Relaxed structures from a DFT study of HBr adsorbed on W(110)

They can include metastable forms and reference structures, such as a clean host or a free molecule. Learned potentials proposed many of the starting structures, and made any amorphous part.

A slab (BrHW64), relaxed in rev-vdW-DF2 with the first 32 atoms held:
66
Lattice="10.9878 0 0 -3.6626 10.3594 0 0 0 22.5" pbc="T T F"
W 0 0 6
W 2.747 0 6
W 5.494 0 6
W 8.241 0 6
W -0.916 2.59 6
W 1.831 2.59 6
W 4.578 2.59 6
W 7.325 2.59 6
W -1.831 5.18 6
W 0.916 5.18 6
W 3.663 5.18 6
W 6.41 5.18 6
W -2.747 7.769 6
W 0 7.769 6
W 2.747 7.769 6
W 5.494 7.769 6
W 0.916 1.295 8.243
W 3.663 1.295 8.243
W 6.41 1.295 8.243
W 9.156 1.295 8.243
W 0 3.885 8.243
W 2.747 3.885 8.243
W 5.494 3.885 8.243
W 8.241 3.885 8.243
W -0.916 6.475 8.243
W 1.831 6.475 8.243
W 4.578 6.475 8.243
W 7.325 6.475 8.243
W -1.831 9.064 8.243
W 0.916 9.064 8.243
W 3.663 9.064 8.243
W 6.41 9.064 8.243
W 2.74 0.004 10.492
W 5.493 -0.001 10.489
W -0.912 2.59 10.494
W 1.827 2.588 10.493
W 4.581 2.588 10.482
W 7.324 2.591 10.483
W -1.824 5.175 10.493
W 0.914 5.187 10.485
W 3.664 5.18 10.489
W 6.411 5.179 10.489
W -2.745 7.768 10.488
W -0.002 7.772 10.487
W 2.746 7.769 10.492
W 5.495 7.77 10.492
W 4.575 10.358 10.484
W 7.326 10.354 10.489
W 9.126 1.272 12.63
W 2.777 3.904 12.626
W 0.941 1.279 12.687
W 3.673 1.308 12.658
W 6.401 1.295 12.66
W -0.021 3.902 12.688
W 5.504 3.882 12.66
W 8.229 3.873 12.66
W -0.914 6.474 12.658
W 1.837 6.483 12.656
W 4.582 6.48 12.664
W 7.328 6.472 12.658
W -1.829 9.066 12.658
W 0.914 9.067 12.658
W 3.66 9.062 12.662
W 6.405 9.054 12.657
Br 0.272 2.556 15.082
H 1.561 2.958 15.755

A slab (BrHW64), relaxed in rev-vdW-DF2 with the first 32 atoms held:
66
Lattice="10.9878 0 0 -3.6626 10.3594 0 0 0 22.5" pbc="T T F"
W 0 0 6
W 2.747 0 6
W 5.494 0 6
W 8.241 0 6
W -0.916 2.59 6
W 1.831 2.59 6
W 4.578 2.59 6
W 7.325 2.59 6
W -1.831 5.18 6
W 0.916 5.18 6
W 3.663 5.18 6
W 6.41 5.18 6
W -2.747 7.769 6
W 0 7.769 6
W 2.747 7.769 6
W 5.494 7.769 6
W 0.916 1.295 8.243
W 3.663 1.295 8.243
W 6.41 1.295 8.243
W 9.156 1.295 8.243
W 0 3.885 8.243
W 2.747 3.885 8.243
W 5.494 3.885 8.243
W 8.241 3.885 8.243
W -0.916 6.475 8.243
W 1.831 6.475 8.243
W 4.578 6.475 8.243
W 7.325 6.475 8.243
W -1.831 9.064 8.243
W 0.916 9.064 8.243
W 3.663 9.064 8.243
W 6.41 9.064 8.243
W 2.745 0 10.489
W 5.494 -0.001 10.489
W 8.232 0.006 10.492
W 10.987 -0.001 10.486
W -0.914 2.59 10.488
W 1.832 2.59 10.486
W 4.586 2.584 10.492
W 7.326 2.591 10.486
W 0.915 5.18 10.49
W 3.662 5.179 10.486
W 6.409 5.181 10.488
W 9.155 5.178 10.49
W -2.747 7.769 10.49
W 0 7.77 10.489
W 2.747 7.768 10.489
W 5.494 7.77 10.486
W 3.646 1.289 12.644
W 9.171 1.303 12.643
W 5.497 3.901 12.643
W 3.662 9.046 12.644
W 0.915 1.294 12.657
W 6.41 1.297 12.72
W 0.004 3.887 12.66
W 2.751 3.882 12.656
W 8.249 3.896 12.651
W -0.916 6.474 12.665
W 1.83 6.469 12.659
W 4.578 6.474 12.658
W 7.326 6.479 12.66
W 0.904 9.048 12.65
W -1.836 9.061 12.659
W 6.405 9.067 12.656
Br 6.245 1.068 15.46
H 7.022 2.176 16.019

A slab (BrHW64), relaxed in rev-vdW-DF2 with the first 32 atoms held:
66
Lattice="10.9878 0 0 -3.6626 10.3594 0 0 0 22.5" pbc="T T F"
W 0 0 6
W 2.747 0 6
W 5.494 0 6
W 8.241 0 6
W -0.916 2.59 6
W 1.831 2.59 6
W 4.578 2.59 6
W 7.325 2.59 6
W -1.831 5.18 6
W 0.916 5.18 6
W 3.663 5.18 6
W 6.41 5.18 6
W -2.747 7.769 6
W 0 7.769 6
W 2.747 7.769 6
W 5.494 7.769 6
W 0.916 1.295 8.243
W 3.663 1.295 8.243
W 6.41 1.295 8.243
W 9.156 1.295 8.243
W 0 3.885 8.243
W 2.747 3.885 8.243
W 5.494 3.885 8.243
W 8.241 3.885 8.243
W -0.916 6.475 8.243
W 1.831 6.475 8.243
W 4.578 6.475 8.243
W 7.325 6.475 8.243
W -1.831 9.064 8.243
W 0.916 9.064 8.243
W 3.663 9.064 8.243
W 6.41 9.064 8.243
W 2.747 0 10.491
W 5.494 -0.001 10.486
W 8.24 0.001 10.489
W -0.915 2.59 10.491
W 1.832 2.591 10.49
W 4.579 2.588 10.488
W 7.326 2.591 10.486
W -1.832 5.179 10.486
W 0.914 5.18 10.488
W 3.662 5.178 10.486
W 6.401 5.186 10.493
W -2.746 7.769 10.489
W 0.001 7.77 10.486
W 2.755 7.764 10.493
W 5.494 7.769 10.49
W 7.324 10.358 10.489
W 5.491 3.869 12.643
W 1.817 6.466 12.643
W 7.342 6.481 12.645
W 3.663 9.082 12.645
W 0.916 1.295 12.665
W 3.661 1.29 12.66
W 6.41 1.295 12.658
W 9.158 1.3 12.66
W -0.004 3.882 12.66
W 2.738 3.873 12.651
W 8.237 3.887 12.657
W -0.915 6.475 12.658
W 4.577 6.473 12.721
W -1.827 9.068 12.66
W 0.919 9.062 12.657
W 6.421 9.08 12.651
Br 4.739 6.703 15.464
H 3.972 5.591 16.024
